Relaxed crystal structures

Ge2WO7 (Immm), relaxed in r2SCAN+rVV10:
{"group": "Immm", "cell": {"a": 2.874, "b": 3.747, "c": 22.733}, "sites": [["Ge", "4i", 0, 0, 0.2968], ["W", "2b", 0, 0.5, 0.5], ["O", "2c", 0.5, 0.5, 0], ["O", "4i", 0, 0, 0.0556], ["O", "4j", 0.5, 0, 0.2294], ["O", "4j", 0.5, 0, 0.342]]}

Ge2WO7 (P21/c), relaxed in r2SCAN+rVV10:
{"group": "P2_1/n", "cell": {"a": 16.719, "b": 4.569, "c": 5.218, "beta": 90.98}, "sites": [["Ge", "4e", 0.7493, 0.7502, -0.0063], ["Ge", "4e", 0.8901, 0.2556, 0.1947], ["W", "4e", 0.909, 0.761, 0.6999], ["O", "4e", 0.7883, 0.0814, 0.2018], ["O", "4e", 0.7896, 0.9271, 0.7033], ["O", "4e", 0.8537, 0.4299, 0.5039], ["O", "4e", 0.8525, 0.573, 1.0021], ["O", "4e", 0.9263, 0.0717, 0.9085], ["O", "4e", 0.9238, 0.9406, 0.4027], ["O", "4e", 0.0056, 0.5935, 0.7515]]}

Ge2WO7 (C2), relaxed in r2SCAN+rVV10:
{"group": "C2", "cell": {"a": 7.025, "b": 7.958, "c": 4.779, "beta": 103.87}, "sites": [["W", "2a", 0, 0.358, 0], ["Ge", "4c", 0.1964, -0.0085, 0.4065], ["O", "2b", 0, 0.8913, 0.5], ["O", "4c", 0.3835, 0.0194, 0.7185], ["O", "4c", 0.122, 0.1876, 0.2588], ["O", "4c", 0.2739, 0.8679, 0.156]]}

Ge2WO7 (P-1), relaxed in r2SCAN+rVV10:
{"group": "P-1", "cell": {"a": 38.383, "b": 4.389, "c": 5.281, "alpha": 89.99, "beta": 91.52, "gamma": 94.19}, "sites": [["Ge", "1a", 0, 0, 0], ["Ge", "1g", 0, 0.5, 0.5], ["Ge", "2i", 0.0627, 0.0404, 0.7143], ["Ge", "2i", 0.0627, 0.5399, 0.2146], ["Ge", "2i", 0.1256, 0.0796, 0.429], ["Ge", "2i", 0.1254, 0.5807, 0.9288], ["Ge", "2i", 0.1881, 0.1239, 0.1395], ["Ge", "2i", 0.1881, 0.617, 0.6441], ["Ge", "2i", 0.2507, 0.6671, 0.3513], ["W", "2i", 0.2583, 0.1733, 0.8521], ["W", "2i", 0.3325, 1.0062, 0.219], ["W", "2i", 0.3985, 0.8435, 0.7316], ["W", "2i", 0.4661, 0.0689, 0.2437], ["O", "2i", 0.0192, 0.3168, 0.2195], ["O", "2i", 0.0192, 0.2077, 0.7194], ["O", "2i", 0.0435, 0.7232, 0.4951], ["O", "2i", 0.0435, 0.8325, -0.0049], ["O", "2i", 0.0819, 0.3574, 0.9338], ["O", "2i", 0.082, 0.2474, 0.4337], ["O", "2i", 0.1063, 0.7632, 0.2098], ["O", "2i", 0.1062, 0.8729, 0.7097], ["O", "2i", 0.1445, 0.398, 0.6476], ["O", "2i", 0.1445, 0.2877, 0.1476], ["O", "2i", 0.169, 0.8036, 0.9236], ["O", "2i", 0.1693, 0.9149, 0.4243], ["O", "2i", 0.2072, 0.4409, 0.3608], ["O", "2i", 0.2074, 0.3261, 0.8599], ["O", "2i", 0.2322, 0.847, 0.642], ["O", "2i", 0.2316, 0.9512, 0.1386], ["O", "2i", 0.2678, 0.4728, 0.0828], ["O", "2i", 0.2687, 0.389, 0.5761], ["O", "2i", 0.2983, 0.9914, 0.9147], ["O", "2i", 0.2933, 0.8915, 0.3887], ["O", "2i", 0.3358, 0.3968, 0.2317], ["O", "2i", 0.3639, 0.9051, 0.965], ["O", "2i", 0.3643, 0.9212, 0.4756], ["O", "2i", 0.3987, 0.4533, 0.7277], ["O", "2i", 0.4324, 0.9562, 0.9842], ["O", "2i", 0.432, 0.9571, 0.4827], ["O", "2i", 0.4662, 0.4592, 0.2432], ["O", "1d", 0.5, 0, 0], ["O", "1f", 0.5, 0, 0.5]]}

Ge2WO7 (C2221), relaxed in r2SCAN+rVV10:
{"group": "C222_1", "cell": {"a": 20.316, "b": 4.467, "c": 4.385}, "sites": [["W", "4a", 0.0657, 0, 0], ["Ge", "4a", 0.2154, 0, 0], ["Ge", "4a", 0.3567, 0, 0], ["O", "4b", 0, 0.1711, 0.25], ["O", "8c", 0.1447, 0.1869, 0.2095], ["O", "8c", 0.2853, 0.1864, 0.2034], ["O", "8c", 0.4211, 0.1955, 0.2246]]}

Ge2WO7 (P-1), relaxed in r2SCAN+rVV10:
{"group": "P-1", "cell": {"a": 8.648, "b": 4.571, "c": 5.222, "alpha": 90.32, "beta": 90.99, "gamma": 74.8}, "sites": [["Ge", "1a", 0, 0, 0], ["Ge", "1g", 0, 0.5, 0.5], ["Ge", "2i", 0.2822, 0.3655, 0.1946], ["W", "2i", 0.3165, 0.8539, 0.6984], ["O", "2i", 0.078, 0.2892, 0.2013], ["O", "2i", 0.0781, 0.1343, 0.7033], ["O", "2i", 0.207, 0.5748, 0.5033], ["O", "2i", 0.2055, 0.7188, 0.0022], ["O", "2i", 0.3529, 0.1456, 0.9081], ["O", "2i", 0.3476, 0.0166, 0.4022], ["O", "2i", 0.5098, 0.5883, 0.7507]]}

Ge2WO7 (P21), relaxed in r2SCAN+rVV10:
{"group": "P2_1", "cell": {"a": 33.926, "b": 4.581, "c": 5.228, "beta": 91.45}, "sites": [["Ge", "2a", 0, 0.0002, 0.75], ["Ge", "2a", 0.0698, 0.0005, 0.4593], ["Ge", "2a", 0.0699, 0.5, 0.96], ["Ge", "2a", 0.1399, 0.0001, 0.1694], ["Ge", "2a", 0.1395, 0.5005, 0.6689], ["Ge", "2a", 0.2092, 0.0031, 0.8723], ["Ge", "2a", 0.2096, 0.496, 0.3818], ["Ge", "2a", 0.2778, 0.5001, 0.0759], ["W", "2a", 0.2885, 0.0105, 0.583], ["W", "2a", 0.3984, -0.0039, 0.6727], ["W", "2a", 0.3777, 0.5017, 0.1728], ["W", "2a", 0.5109, -0.0087, 0.7506], ["O", "2a", 0.0206, 0.3174, 0.9607], ["O", "2a", 0.0206, 0.183, 0.4604], ["O", "2a", 0.0493, 0.683, 0.2492], ["O", "2a", 0.0493, 0.8176, 0.7491], ["O", "2a", 0.0903, 0.3184, 0.6696], ["O", "2a", 0.0905, 0.1824, 0.1699], ["O", "2a", 0.1192, 0.6827, 0.9591], ["O", "2a", 0.1192, 0.8183, 0.4592], ["O", "2a", 0.1599, 0.3205, 0.3782], ["O", "2a", 0.1598, 0.1818, 0.8776], ["O", "2a", 0.1892, 0.6831, 0.6686], ["O", "2a", 0.1896, 0.8204, 0.1682], ["O", "2a", 0.2288, 0.3242, 0.0835], ["O", "2a", 0.2296, 0.1802, 0.5855], ["O", "2a", 0.2603, 0.682, 0.3804], ["O", "2a", 0.2598, 0.8179, 0.8804], ["O", "2a", 0.2974, 0.3187, 0.7973], ["O", "2a", 0.2966, 0.1954, 0.2877], ["O", "2a", 0.3355, 0.8501, 0.6323], ["O", "2a", 0.3304, 0.6561, 0.1317], ["O", "2a", 0.374, 0.3152, 0.4796], ["O", "2a", 0.374, 0.1818, 0.9708], ["O", "2a", 0.4034, 0.6778, 0.879], ["O", "2a", 0.4038, 0.813, 0.3619], ["O", "2a", 0.4458, 0.1375, 0.7098], ["O", "2a", 0.4418, 0.3523, 0.213], ["O", "2a", 0.485, 0.68, 0.5579], ["O", "2a", 0.4854, 0.8124, 0.0453]]}

Ge2WO7 (P21/c), relaxed in r2SCAN+rVV10:
{"group": "P2_1/c", "cell": {"a": 19.423, "b": 4.536, "c": 9.629, "beta": 99.89}, "sites": [["Ge", "4e", 0.0338, 0.0014, 0.1445], ["Ge", "4e", 0.1008, 0.0033, 0.4332], ["Ge", "4e", 0.1683, 0.503, 0.2209], ["Ge", "4e", 0.2346, 0.5149, 0.5138], ["W", "4e", 0.3142, 0.0296, 0.3106], ["W", "4e", 0.4585, 0.5443, 0.3524], ["O", "4e", 0.0261, 0.6824, 0.8156], ["O", "4e", 0.0406, 0.1848, 0.9728], ["O", "4e", 0.0938, 0.6863, 0.104], ["O", "4e", 0.1087, 0.1864, 0.2618], ["O", "4e", 0.16, 0.687, 0.3926], ["O", "4e", 0.1747, 0.1934, 0.5511], ["O", "4e", 0.2315, 0.7098, 0.6822], ["O", "4e", 0.242, 0.1921, 0.8425], ["O", "4e", 0.2954, 0.7077, 0.951], ["O", "4e", 0.307, 0.1717, 0.1277], ["O", "4e", 0.3838, 0.7429, 0.2623], ["O", "4e", 0.3863, 0.2498, 0.8965], ["O", "4e", 0.4684, 0.7196, 0.524], ["O", "4e", 0.4724, 0.2452, 0.7096]]}
